Relaxed structures: P63/mmc Mg(0001) on C2/c CaAl4O7(11-1)

15 cells of Mg(0001) on 2 of CaAl4O7(11-1), with [4-510] along [112]; the film is strained by +1.3% and −0.9% in the plane and +0.1% along its normal. The learned potential PET-MAD placed the film on the substrate, for up to three pairs of terminations. DFT then relaxed up to 6 Å on each side of the interface, with the rest of the substrate held and the rest of the film rigid, and the same atoms of each slab alone.

The strained slab of P63/mmc Mg(0001) alone (Mg75), relaxed in r2SCAN+rVV10:
75
Lattice="-1.4728 8.2568 0 -15.5889 0 0 0 0 24" pbc="T T F"
Mg -15.447 1.409 6.775
Mg -12.329 1.408 6.774
Mg -9.211 1.408 6.774
Mg -6.094 1.408 6.774
Mg -2.976 1.408 6.774
Mg -13.859 4.161 6.775
Mg -10.742 4.16 6.774
Mg -7.624 4.161 6.774
Mg -4.506 4.161 6.775
Mg -1.388 4.161 6.774
Mg -15.39 6.913 6.774
Mg -12.272 6.913 6.775
Mg -9.154 6.913 6.775
Mg -6.036 6.913 6.775
Mg -2.918 6.913 6.775
Mg -13.887 0.463 9.424
Mg -10.769 0.463 9.424
Mg -7.651 0.463 9.424
Mg -4.534 0.463 9.424
Mg -1.416 0.463 9.424
Mg -15.417 3.216 9.424
Mg -12.3 3.215 9.424
Mg -9.182 3.216 9.424
Mg -6.064 3.215 9.424
Mg -2.946 3.215 9.424
Mg -13.83 5.968 9.424
Mg -10.712 5.968 9.424
Mg -7.594 5.968 9.424
Mg -4.476 5.968 9.424
Mg -1.359 5.968 9.424
Mg -15.453 1.41 11.997
Mg -12.335 1.41 11.997
Mg -9.217 1.41 11.997
Mg -6.099 1.41 11.997
Mg -2.982 1.41 11.997
Mg -13.865 4.162 11.997
Mg -10.747 4.162 11.997
Mg -7.63 4.162 11.997
Mg -4.512 4.162 11.997
Mg -1.394 4.162 11.997
Mg -15.395 6.915 11.997
Mg -12.278 6.915 11.997
Mg -9.16 6.915 11.997
Mg -6.042 6.915 11.997
Mg -2.924 6.915 11.997
Mg -13.889 0.466 14.591
Mg -10.771 0.466 14.591
Mg -7.653 0.466 14.591
Mg -4.535 0.466 14.591
Mg -1.418 0.466 14.591
Mg -15.419 3.218 14.591
Mg -12.301 3.218 14.591
Mg -9.184 3.218 14.591
Mg -6.066 3.218 14.591
Mg -2.948 3.218 14.591
Mg -13.831 5.97 14.591
Mg -10.714 5.97 14.591
Mg -7.596 5.97 14.591
Mg -4.478 5.97 14.591
Mg -1.36 5.97 14.591
Mg -15.454 1.409 17.206
Mg -12.336 1.409 17.206
Mg -9.218 1.409 17.206
Mg -6.1 1.409 17.206
Mg -2.983 1.409 17.206
Mg -13.866 4.161 17.206
Mg -10.748 4.161 17.206
Mg -7.631 4.161 17.206
Mg -4.513 4.161 17.206
Mg -1.395 4.161 17.206
Mg -15.396 6.914 17.206
Mg -12.278 6.914 17.206
Mg -9.161 6.914 17.206
Mg -6.043 6.914 17.206
Mg -2.925 6.914 17.206

The interface (Al64Ca16Mg75O112), relaxed in r2SCAN+rVV10:
267
Lattice="-1.4728 8.2568 0 -15.5889 0 0 0 0 43.2" pbc="T T F"
O -14.312 4.277 6.687
O -6.517 4.277 6.687
Ca -8.809 3.909 6.881
Ca -1.014 3.909 6.881
O -9.816 0.108 6.989
O -2.022 0.108 6.989
O -11.147 2.795 7.12
O -3.352 2.795 7.12
Al -12.96 3.073 7.204
Al -5.165 3.073 7.204
O -13.828 1.622 7.334
O -6.033 1.622 7.334
O -10.386 5.51 7.488
O -2.591 5.51 7.488
Al -10.286 7.218 7.694
Al -2.492 7.218 7.694
Al -10.325 1.45 7.957
Al -2.53 1.45 7.957
Al -14.259 5.114 8.259
Al -6.465 5.114 8.259
O -8.659 2.191 8.524
O -0.865 2.191 8.524
Al -14.841 1.224 8.639
Al -7.046 1.224 8.639
O -12.86 4.112 8.7
O -5.066 4.112 8.7
O -14.025 6.747 8.669
O -6.231 6.747 8.669
O -16.841 7.814 8.686
O -9.047 7.814 8.686
Al -11.273 4.798 8.841
Al -3.479 4.798 8.841
O -15.753 4.726 9.1
O -7.958 4.726 9.1
O -10.964 0.835 9.438
O -3.17 0.835 9.438
Al -12.902 7.456 9.746
Al -5.108 7.456 9.746
Al -8.781 3.41 9.883
Al -0.986 3.41 9.883
O -10.485 3.694 9.9
O -2.691 3.694 9.9
O -11.525 6.261 9.916
O -3.73 6.261 9.916
O -14.131 1.602 10.211
O -6.337 1.602 10.211
Ca -15.863 6.87 10.484
Ca -8.068 6.87 10.484
Ca -11.951 2.191 10.987
Ca -4.157 2.191 10.987
O -13.774 7.55 11.26
O -5.979 7.55 11.26
O -16.088 2.969 11.518
O -8.294 2.969 11.518
Al -11.206 5.557 11.574
Al -3.411 5.557 11.574
O -9.472 5.414 11.748
O -1.677 5.414 11.748
Al -14.888 1.672 11.789
Al -7.094 1.672 11.789
O -12.254 4.252 12.008
O -4.46 4.252 12.008
O -15.469 0.062 12.058
O -7.675 0.062 12.058
Al -8.656 4.234 12.757
Al -0.861 4.234 12.757
O -11.535 6.855 12.793
O -3.74 6.855 12.793
Al -13.052 7.807 12.805
Al -5.257 7.807 12.805
O -11.085 1.224 13.029
O -3.291 1.224 13.029
O -13.868 2.277 13.07
O -6.074 2.277 13.07
Al -13.375 3.951 13.294
Al -5.58 3.951 13.294
O -14.892 4.902 13.306
O -7.097 4.902 13.306
Al -9.976 7.524 13.342
Al -2.182 7.524 13.342
O -9.484 3.439 14.042
O -1.69 3.439 14.042
O -14.172 7.506 14.091
O -6.378 7.506 14.091
Al -10.066 1.829 14.31
Al -2.271 1.829 14.31
O -9.16 6.344 14.351
O -1.366 6.344 14.351
Al -15.215 6.202 14.516
Al -7.42 6.202 14.516
O -8.846 0.544 14.57
O -1.051 0.544 14.57
O -12.697 4.173 14.888
O -4.902 4.173 14.888
Ca -13.125 1.313 15.086
Ca -5.331 1.313 15.086
Ca -10.545 4.79 15.616
Ca -2.75 4.79 15.616
O -10.973 1.931 15.814
O -3.179 1.931 15.814
O -14.824 5.559 16.132
O -7.03 5.559 16.132
Al -9.928 8.159 16.186
Al -2.134 8.159 16.186
Al -13.604 4.274 16.392
Al -5.81 4.274 16.392
O -15.982 8.016 16.351
O -8.188 8.016 16.351
O -10.971 6.854 16.611
O -3.176 6.854 16.611
O -14.186 2.665 16.66
O -6.391 2.665 16.66
O -8.778 1.201 17.396
O -0.984 1.201 17.396
Al -10.295 2.153 17.407
Al -2.501 2.153 17.407
Al -15.166 6.837 17.359
Al -7.372 6.837 17.359
O -9.802 3.827 17.631
O -2.007 3.827 17.631
O -12.584 4.879 17.673
O -4.79 4.879 17.673
Al -15.014 1.87 17.945
Al -7.22 1.87 17.945
Al -12.091 6.554 17.897
Al -4.297 6.554 17.897
O -13.608 7.505 17.909
O -5.814 7.505 17.909
O -15.995 6.041 18.644
O -8.2 6.041 18.644
O -11.415 1.852 18.694
O -3.621 1.852 18.694
Al -8.788 4.442 18.934
Al -0.99 4.439 18.932
O -14.219 0.698 18.982
O -6.418 0.712 18.993
Al -12.467 0.555 19.115
Al -4.674 0.552 19.098
O -15.367 3.127 19.195
O -7.579 3.126 19.199
O -11.333 6.727 19.437
O -3.519 6.821 19.419
Ca -11.793 3.921 19.699
Ca -3.999 3.904 19.668
Ca -9.255 7.41 20.339
Ca -1.441 7.42 20.322
O -9.637 4.509 20.475
O -1.854 4.479 20.474
O -13.481 8.104 20.673
O -5.711 8.149 20.682
Al -14.876 2.524 20.786
Al -7.102 2.548 20.807
O -13.146 2.282 20.923
Al -12.236 6.856 20.93
Al -4.45 6.907 20.897
O -5.363 2.37 20.974
O -5.09 5.314 21.055
O -12.866 5.276 21.22
O -8.012 1.302 21.61
O -0.227 1.281 21.578
Al -12.311 1.085 21.906
Al -4.539 1.136 21.903
O -15.146 3.81 22.05
Al -1.124 4.747 22.05
O -7.341 3.862 22.054
Al -8.947 4.768 22.078
O -11.119 7.449 22.08
O -3.397 7.481 22.115
O -16.186 6.399 22.18
O -8.371 6.417 22.203
Al -5.833 4.751 22.48
O -10.82 1.713 22.6
O -3.041 1.818 22.559
Al -13.63 4.654 22.621
Al -9.313 0.754 22.694
Al -1.555 0.804 22.658
O -13.277 0.342 23.131
O -5.507 0.471 23.171
O -9.872 4.189 23.395
O -12.813 3.366 23.479
O -4.945 3.657 23.548
O -2.059 4.31 23.46
Al -15.313 7.007 23.575
Al -7.474 7.083 23.553
Ca -14.642 1.979 23.681
O -6.104 5.987 23.691
Ca -6.854 2.151 23.764
Al -11.116 3.078 23.773
Al -3.28 3.096 23.824
O -14.103 5.763 23.883
O -1.039 1.075 24.336
O -8.739 1.006 24.36
Mg -5.162 5.14 25.24
Mg -1.888 5.188 25.305
Mg -3.44 8.084 25.635
Mg -9.654 7.82 25.67
Mg -14.329 5.09 25.784
Mg -9.538 2.16 25.968
Mg -8.188 5.202 26.146
Mg -0.604 2.383 26.236
Mg -11.188 5.056 26.306
Mg -12.815 7.783 26.296
Mg -6.614 8.06 26.308
Mg -12.67 2.316 26.361
Mg -15.964 7.801 26.366
Mg -3.621 2.601 26.552
Mg -6.589 2.683 26.794
Mg -3.487 5.997 28.147
Mg -9.786 0.585 28.743
Mg -6.593 6.031 28.749
Mg -3.532 0.53 28.839
Mg -0.472 0.521 28.778
Mg -14.423 3.279 28.803
Mg -15.978 5.992 28.803
Mg -12.903 6.01 28.799
Mg -9.738 6.13 28.783
Mg -12.905 0.525 28.902
Mg -6.704 0.551 28.876
Mg -11.335 3.302 28.919
Mg -1.928 3.323 28.919
Mg -8.334 3.375 28.942
Mg -5.025 3.372 29.064
Mg -15.991 2.362 31.414
Mg -12.873 2.362 31.414
Mg -9.756 2.362 31.414
Mg -6.638 2.362 31.414
Mg -3.52 2.362 31.414
Mg -14.404 5.114 31.414
Mg -11.286 5.114 31.414
Mg -8.168 5.114 31.414
Mg -5.05 5.114 31.414
Mg -1.933 5.114 31.414
Mg -15.934 7.866 31.414
Mg -12.816 7.866 31.414
Mg -9.698 7.866 31.414
Mg -6.581 7.866 31.414
Mg -3.463 7.866 31.414
Mg -12.907 0.554 34.008
Mg -9.789 0.554 34.008
Mg -6.672 0.554 34.008
Mg -3.554 0.554 34.008
Mg -0.436 0.554 34.008
Mg -14.437 3.306 34.008
Mg -11.32 3.306 34.008
Mg -8.202 3.306 34.008
Mg -5.084 3.306 34.008
Mg -1.966 3.306 34.008
Mg -15.968 6.059 34.008
Mg -12.85 6.059 34.008
Mg -9.732 6.059 34.008
Mg -6.614 6.059 34.008
Mg -3.497 6.059 34.008
Mg -15.99 2.363 36.623
Mg -12.873 2.363 36.623
Mg -9.755 2.363 36.623
Mg -6.637 2.363 36.623
Mg -3.519 2.363 36.623
Mg -14.403 5.115 36.623
Mg -11.285 5.115 36.623
Mg -8.167 5.115 36.623
Mg -5.05 5.115 36.623
Mg -1.932 5.115 36.623
Mg -15.933 7.867 36.623
Mg -12.815 7.867 36.623
Mg -9.697 7.867 36.623
Mg -6.58 7.867 36.623
Mg -3.462 7.867 36.623

The interface (Al64Ca16Mg75O112), relaxed in r2SCAN+rVV10:
267
Lattice="-1.4728 8.2568 0 -15.5889 0 0 0 0 43.2" pbc="T T F"
O -9.563 0.185 6.555
O -1.769 0.185 6.555
O -10.932 2.745 6.797
O -3.138 2.745 6.797
O -13.915 1.76 6.91
O -6.12 1.76 6.91
Al -12.592 2.747 6.919
Al -4.797 2.747 6.919
O -10.217 5.603 7.072
O -2.423 5.603 7.072
Al -10.016 7.266 7.174
Al -2.221 7.266 7.174
Al -9.992 1.502 7.574
Al -2.197 1.502 7.574
O -12.864 4.308 7.705
O -5.07 4.308 7.705
Al -14.228 5.25 8.187
Al -6.433 5.25 8.187
O -14.009 6.902 8.199
O -6.215 6.902 8.199
Al -14.795 1.302 8.321
Al -7 1.302 8.321
O -8.529 2.226 8.332
O -0.734 2.226 8.332
Al -11.187 4.862 8.252
Al -3.393 4.862 8.252
O -16.715 7.874 8.333
O -8.921 7.874 8.333
O -10.884 0.909 8.975
O -3.09 0.909 8.975
O -15.539 4.788 9.114
O -7.745 4.788 9.114
Al -12.844 7.548 9.3
Al -5.049 7.548 9.3
Al -8.821 3.491 9.521
Al -1.026 3.491 9.521
O -10.544 3.791 9.464
O -2.75 3.791 9.464
O -11.632 6.208 9.476
O -3.838 6.208 9.476
O -14.008 1.663 9.86
O -6.214 1.663 9.86
Ca -15.85 6.936 10.178
Ca -8.056 6.936 10.178
Ca -11.858 2.172 10.661
Ca -4.064 2.172 10.661
O -13.723 7.63 10.824
O -5.928 7.63 10.824
Al -11.218 5.55 11.121
Al -3.424 5.55 11.121
O -8.366 2.93 11.151
O -0.571 2.93 11.151
Al -14.9 1.679 11.387
Al -7.105 1.679 11.387
O -9.48 5.432 11.371
O -1.685 5.432 11.371
O -12.31 4.287 11.575
O -4.516 4.287 11.575
O -15.469 0.062 11.659
O -7.675 0.062 11.659
Al -8.656 4.234 12.359
Al -0.861 4.234 12.359
O -11.535 6.855 12.395
O -3.74 6.855 12.395
Al -13.052 7.807 12.407
Al -5.257 7.807 12.407
O -11.085 1.224 12.631
O -3.291 1.224 12.631
O -13.868 2.277 12.672
O -6.074 2.277 12.672
Al -13.375 3.951 12.896
Al -5.58 3.951 12.896
O -14.892 4.902 12.908
O -7.097 4.902 12.908
Al -9.976 7.524 12.944
Al -2.182 7.524 12.944
O -9.484 3.439 13.643
O -1.69 3.439 13.643
O -14.172 7.506 13.693
O -6.378 7.506 13.693
Al -10.066 1.829 13.912
Al -2.271 1.829 13.912
O -9.16 6.344 13.953
O -1.366 6.344 13.953
Al -15.215 6.202 14.118
Al -7.42 6.202 14.118
O -8.846 0.544 14.172
O -1.051 0.544 14.172
O -12.697 4.173 14.489
O -4.902 4.173 14.489
Ca -13.125 1.313 14.688
Ca -5.331 1.313 14.688
Ca -10.545 4.79 15.218
Ca -2.75 4.79 15.218
O -10.973 1.931 15.416
O -3.179 1.931 15.416
O -14.824 5.559 15.734
O -7.03 5.559 15.734
Al -9.928 8.159 15.788
Al -2.134 8.159 15.788
Al -13.604 4.274 15.993
Al -5.81 4.274 15.993
O -15.982 8.016 15.952
O -8.188 8.016 15.952
O -10.971 6.854 16.212
O -3.176 6.854 16.212
O -14.186 2.665 16.262
O -6.391 2.665 16.262
O -8.778 1.201 16.998
O -0.984 1.201 16.998
Al -10.295 2.153 17.009
Al -2.501 2.153 17.009
Al -15.166 6.837 16.961
Al -7.372 6.837 16.961
O -9.802 3.827 17.233
O -2.007 3.827 17.233
O -12.584 4.879 17.275
O -4.79 4.879 17.275
Al -15.014 1.87 17.547
Al -7.22 1.87 17.547
Al -12.091 6.554 17.499
Al -4.297 6.554 17.499
O -13.608 7.505 17.51
O -5.814 7.505 17.51
O -15.995 6.041 18.246
O -8.2 6.041 18.246
O -11.415 1.852 18.296
O -3.621 1.852 18.296
Al -8.782 4.432 18.514
Al -0.987 4.432 18.514
O -14.198 0.69 18.556
O -6.404 0.69 18.556
Al -12.458 0.547 18.72
Al -4.664 0.547 18.72
O -15.356 3.147 18.774
O -7.562 3.147 18.774
O -3.543 6.796 19.023
O -11.37 6.763 19.064
Ca -11.82 3.908 19.3
Ca -3.978 3.888 19.255
Ca -9.239 7.384 19.908
Ca -1.441 7.386 19.905
O -9.63 4.511 20.053
O -1.82 4.519 20.064
O -5.755 8.13 20.308
O -13.52 8.159 20.339
Al -7.1 2.523 20.373
Al -14.909 2.566 20.41
Al -4.552 6.841 20.442
O -13.175 2.341 20.54
O -5.368 2.319 20.488
Al -12.318 6.859 20.535
O -5.117 5.226 20.646
O -12.914 5.262 20.813
O -8.129 1.282 21.019
O -0.307 1.276 21.023
Al -4.562 1.167 21.53
Al -12.394 1.165 21.591
Al -8.931 4.686 21.642
O -3.442 7.421 21.622
O -15.203 3.809 21.748
O -7.359 3.799 21.688
Al -1.19 4.74 21.691
O -11.194 7.408 21.734
O -16.349 6.416 21.967
O -8.467 6.361 21.954
Al -1.548 0.768 22.141
Al -5.802 4.66 22.129
Al -9.329 0.787 22.215
O -3.026 1.754 22.191
O -10.847 1.711 22.296
Al -13.633 4.644 22.26
O -13.413 0.448 22.793
O -5.544 0.471 22.762
O -10.049 4.294 22.908
O -2.376 4.381 22.905
O -12.823 3.36 23.142
O -5.01 3.409 23.053
O -5.855 6.101 23.112
Al -15.327 7.073 23.24
Al -7.327 7.057 23.172
O -13.963 5.941 23.377
Ca -6.864 2.116 23.473
Al -11.123 3.05 23.539
Al -3.341 3.028 23.496
Ca -3.425 6.337 23.544
Ca -14.75 2.051 23.571
Ca -10.307 6.471 23.618
O -0.946 0.578 23.757
O -8.562 0.656 23.774
O -8.256 6.981 24.681
O -15.759 7.01 24.989
Mg -14.013 5.859 25.396
Mg -1.6 0.723 25.62
Mg -7.834 0.238 25.669
Mg -9.423 3.228 26.215
Mg -7.777 5.902 26.242
Mg -13.997 0.293 26.325
Mg -10.898 0.443 26.267
Mg -4.628 0.606 26.34
Mg -12.499 3.126 26.265
Mg -3.079 3.347 26.343
Mg -1.376 5.983 26.267
Mg -6.273 3.215 26.518
Mg -15.501 3.222 26.577
Mg -4.544 6.132 26.59
Mg -11.155 5.907 26.671
Mg -13.937 7.659 28.844
Mg -10.931 2.235 28.935
Mg -7.845 2.22 28.925
Mg -1.585 2.23 28.906
Mg -9.324 4.994 28.922
Mg -7.755 7.769 28.853
Mg -1.556 7.756 28.861
Mg -14.014 2.173 29.001
Mg -4.687 2.285 28.988
Mg -12.529 4.909 29.034
Mg -15.584 5.035 28.965
Mg -6.223 5.046 28.972
Mg -3.073 5.033 29.017
Mg -10.832 7.775 28.964
Mg -4.647 7.822 29.029
Mg -14.085 0.442 31.519
Mg -10.967 0.442 31.519
Mg -7.85 0.442 31.519
Mg -4.732 0.442 31.519
Mg -1.614 0.442 31.519
Mg -15.615 3.194 31.519
Mg -12.498 3.194 31.519
Mg -9.38 3.194 31.519
Mg -6.262 3.194 31.519
Mg -3.144 3.194 31.519
Mg -14.028 5.946 31.519
Mg -10.91 5.946 31.519
Mg -7.792 5.946 31.519
Mg -4.674 5.946 31.519
Mg -1.557 5.946 31.519
Mg -14.051 2.249 34.113
Mg -10.934 2.249 34.113
Mg -7.816 2.249 34.113
Mg -4.698 2.249 34.113
Mg -1.58 2.249 34.113
Mg -15.582 5.002 34.113
Mg -12.464 5.002 34.113
Mg -9.346 5.002 34.113
Mg -6.228 5.002 34.113
Mg -3.11 5.002 34.113
Mg -13.994 7.754 34.113
Mg -10.876 7.754 34.113
Mg -7.758 7.754 34.113
Mg -4.641 7.754 34.113
Mg -1.523 7.754 34.113
Mg -14.086 0.441 36.728
Mg -10.968 0.441 36.728
Mg -7.85 0.441 36.728
Mg -4.733 0.441 36.728
Mg -1.615 0.441 36.728
Mg -15.616 3.193 36.728
Mg -12.498 3.193 36.728
Mg -9.381 3.193 36.728
Mg -6.263 3.193 36.728
Mg -3.145 3.193 36.728
Mg -14.029 5.945 36.728
Mg -10.911 5.945 36.728
Mg -7.793 5.945 36.728
Mg -4.675 5.945 36.728
Mg -1.557 5.945 36.728
